Relaxed point defects in AgAl11O17 (P63/mmc)

Each is one defect in a periodic cell, named by the atoms that it adds and removes. Nearby atoms may have rearranged, and its site needn't be the most stable one. Unless it was free, the lattice is the bulk crystal's, which may come from another functional.

One O vacancy (Ag6Al66O101), relaxed in r2SCAN:
173
Lattice="-8.393 -4.8457 0 8.393 -4.8457 0 0 0 22.5604" pbc="T T T"
Al -2.801 -4.844 0.036
Al 2.801 -4.844 0.036
Al 0 -0.004 0.036
Al 0 -6.461 0.607
Al -2.798 -1.615 0.587
Al 2.798 -1.615 0.587
O 0 -8.165 1.182
O -4.122 -5.6 1.153
O -1.476 -5.609 1.182
O 1.476 -5.609 1.182
O 4.122 -5.6 1.153
O -2.807 -3.322 1.153
O 2.807 -3.322 1.153
O -1.315 -0.77 1.153
O 1.315 -0.77 1.153
O -2.773 -8.062 1.297
O 2.773 -8.062 1.297
O 0 -3.26 1.297
Al -4.205 -4.033 2.436
Al 4.205 -4.033 2.436
Al 0 -1.625 2.436
Al -1.395 -8.866 2.467
Al 1.395 -8.866 2.467
Al -2.781 -6.466 2.467
Al 2.781 -6.466 2.467
Al -1.386 -4.05 2.467
Al 1.386 -4.05 2.467
O -2.804 -4.842 3.23
O 2.804 -4.842 3.23
O 0 -0.007 3.23
O -4.166 -7.282 3.314
O 4.166 -7.282 3.314
O -5.599 -4.812 3.314
O 5.599 -4.812 3.314
O -1.372 -2.443 3.314
O 1.372 -2.443 3.314
O -1.411 -7.276 3.404
O 1.411 -7.276 3.404
O 0 -4.832 3.404
Al -2.798 -1.615 3.973
Al 2.798 -1.615 3.973
Al 0 -6.461 4.207
Ag -2.723 -8.033 5.64
Ag 2.723 -8.033 5.64
Ag 0 -3.317 5.64
O -2.798 -1.615 5.64
O 2.798 -1.615 5.64
Al 0 -6.461 7.073
Al -2.798 -1.615 7.307
Al 2.798 -1.615 7.307
O -1.411 -7.276 7.876
O 1.411 -7.276 7.876
O 0 -4.832 7.876
O -4.166 -7.282 7.966
O 4.166 -7.282 7.966
O -5.599 -4.812 7.966
O -2.804 -4.842 8.05
O 2.804 -4.842 8.05
O 5.599 -4.812 7.966
O -1.372 -2.443 7.966
O 1.372 -2.443 7.966
O 0 -0.007 8.05
Al -1.395 -8.866 8.813
Al 1.395 -8.866 8.813
Al -2.781 -6.466 8.813
Al 2.781 -6.466 8.813
Al -1.386 -4.05 8.813
Al 1.386 -4.05 8.813
Al -4.205 -4.033 8.844
Al 4.205 -4.033 8.844
Al 0 -1.625 8.844
O -2.773 -8.062 9.983
O 2.773 -8.062 9.983
O 0 -3.26 9.983
O 0 -8.165 10.098
O -4.122 -5.6 10.127
O -1.476 -5.609 10.098
O 1.476 -5.609 10.098
O 4.122 -5.6 10.127
O -2.807 -3.322 10.127
O 2.807 -3.322 10.127
O -1.315 -0.77 10.127
O 1.315 -0.77 10.127
Al 0 -6.461 10.673
Al -2.798 -1.615 10.693
Al 2.798 -1.615 10.693
Al -2.801 -4.844 11.244
Al 2.801 -4.844 11.244
Al 0 -0.004 11.244
Al -2.793 -8.073 11.8
Al 2.793 -8.073 11.8
Al 0 -3.236 11.8
O -1.317 -8.929 12.368
O 1.317 -8.929 12.368
O -2.796 -6.367 12.368
O 2.796 -6.367 12.368
O -4.123 -4.081 12.374
O -1.479 -4.086 12.368
O 1.479 -4.086 12.368
O 4.123 -4.081 12.374
O 0 -1.53 12.374
O 0 -6.461 12.49
O -2.798 -1.615 12.51
O 2.798 -1.615 12.51
Al 0 -8.07 13.658
Al -4.205 -5.655 13.667
Al -1.393 -5.657 13.658
Al 1.393 -5.657 13.658
Al 4.205 -5.655 13.667
Al -2.801 -3.222 13.667
Al 2.801 -3.222 13.667
Al -1.404 -0.814 13.667
Al 1.404 -0.814 13.667
O -2.798 -4.846 14.437
O 2.798 -4.846 14.437
O 0 0 14.437
O -1.373 -7.254 14.543
O 1.373 -7.254 14.543
O 0 -4.876 14.543
O -4.22 -7.252 14.555
O 4.22 -7.252 14.555
O -5.598 -4.874 14.555
O 5.598 -4.874 14.555
O -1.424 -2.411 14.555
O 1.424 -2.411 14.555
Al -2.793 -8.073 15.236
Al 2.793 -8.073 15.236
Al 0 -3.236 15.236
O -2.779 -8.066 16.92
O 2.779 -8.066 16.92
Ag 0 -6.461 16.92
O 0 -3.252 16.92
Ag -2.798 -1.615 16.92
Ag 2.798 -1.615 16.92
Al -2.793 -8.073 18.605
Al 2.793 -8.073 18.605
Al 0 -3.236 18.605
O -4.22 -7.252 19.286
O -1.373 -7.254 19.298
O 1.373 -7.254 19.298
O 4.22 -7.252 19.286
O -5.598 -4.874 19.286
O 0 -4.876 19.298
O 5.598 -4.874 19.286
O -1.424 -2.411 19.286
O 1.424 -2.411 19.286
O -2.798 -4.846 19.403
O 2.798 -4.846 19.403
O 0 0 19.403
Al 0 -8.07 20.183
Al -4.205 -5.655 20.173
Al -1.393 -5.657 20.183
Al 1.393 -5.657 20.183
Al 4.205 -5.655 20.173
Al -2.801 -3.222 20.173
Al 2.801 -3.222 20.173
Al -1.404 -0.814 20.173
Al 1.404 -0.814 20.173
O -2.798 -1.615 21.331
O 2.798 -1.615 21.331
O 0 -6.461 21.351
O -1.317 -8.929 21.472
O 1.317 -8.929 21.472
O -2.796 -6.367 21.472
O 2.796 -6.367 21.472
O -4.123 -4.081 21.466
O -1.479 -4.086 21.472
O 1.479 -4.086 21.472
O 4.123 -4.081 21.466
O 0 -1.53 21.466
Al -2.793 -8.073 22.04
Al 2.793 -8.073 22.04
Al 0 -3.236 22.04
